Relaxed surfaces of Ce2Ni3Ru3B4 (P6/mmm)

Miller indices refer to the conventional cell with roughly a = 5.3 Å, c = 6.0 Å. A slab's termination, or an adsorbate's site, needn't be the most stable one. Unless it was free, the lattice is the bulk crystal's, which may come from another functional.

A (0001) slab (8 B, 4 Ce, 6 Ni and 6 Ru atoms, net moment 1.3 μB), relaxed in RPBE with the first 15 atoms held:
24
Lattice="5.4479 0 0 -2.7239 4.718 0 0 0 26.0674" pbc="T T F"
Ni 2.724 0 6.695
Ni -1.362 2.359 6.695
Ni 1.362 2.359 6.695
Ce 0 0 7.648
B 2.724 1.573 7.931
B 0 3.145 7.931
Ru 2.724 0 9.514
Ru -1.362 2.359 9.514
Ru 1.362 2.359 9.514
Ce 0 0 10.958
B 2.724 1.573 11.079
B 0 3.145 11.079
Ni 2.724 0 12.489
Ni -1.362 2.359 12.489
Ni 1.362 2.359 12.489
B 2.724 1.573 13.869
B 0 3.145 13.869
Ce 0 0 14.003
Ru 2.724 0 15.462
Ru -1.362 2.359 15.462
Ru 1.362 2.359 15.462
B 2.724 1.573 16.8
B 0 3.145 16.8
Ce 0 0 17.171

A (0001) slab (8 B, 4 Ce, 6 Ni and 6 Ru atoms, net moment 1.3 μB), relaxed in RPBE with the first 15 atoms held:
24
Lattice="5.4479 0 0 -2.7239 4.718 0 0 0 26.0674" pbc="T T F"
Ce 0 0 6.375
B 2.724 1.573 6.743
B 0 3.145 6.743
Ru 2.724 0 8.082
Ru -1.362 2.359 8.082
Ru 1.362 2.359 8.082
Ce 0 0 9.548
B 2.724 1.573 9.669
B 0 3.145 9.669
Ni 2.724 0 11.079
Ni -1.362 2.359 11.079
Ni 1.362 2.359 11.079
B 2.724 1.573 12.489
B 0 3.145 12.489
Ce 0 0 12.61
Ru 2.724 0 14.007
Ru -1.362 2.359 14.007
Ru 1.362 2.359 14.007
B 2.724 1.573 15.597
B 0 3.145 15.597
Ce 0 0 15.902
Ni 2.724 0 16.83
Ni -1.362 2.359 16.83
Ni 1.362 2.359 16.83

A (0001) slab with CO added as an adsorbate (8 B, 1 C, 4 Ce, 6 Ni, 1 O and 6 Ru atoms, net moment 0.6 μB), relaxed in RPBE with the first 15 atoms held:
26
Lattice="5.4479 0 0 -2.7239 4.718 0 0 0 26.0674" pbc="T T F"
Ni 2.724 0 6.695
Ni -1.362 2.359 6.695
Ni 1.362 2.359 6.695
Ce 0 0 7.648
B 2.724 1.573 7.931
B 0 3.145 7.931
Ru 2.724 0 9.514
Ru -1.362 2.359 9.514
Ru 1.362 2.359 9.514
Ce 0 0 10.958
B 2.724 1.573 11.079
B 0 3.145 11.079
Ni 2.724 0 12.489
Ni -1.362 2.359 12.489
Ni 1.362 2.359 12.489
B 2.661 1.572 13.892
B 0.032 3.2 13.892
Ce -2.663 4.614 14.058
Ru -1.211 2.097 15.288
Ru 1.471 2.429 15.529
Ru -0.114 4.659 15.529
B 2.846 1.779 16.926
B -0.24 3.142 16.926
Ce 2.805 4.577 17.369
C -1.277 2.211 17.693
O 4.668 1.348 18.666
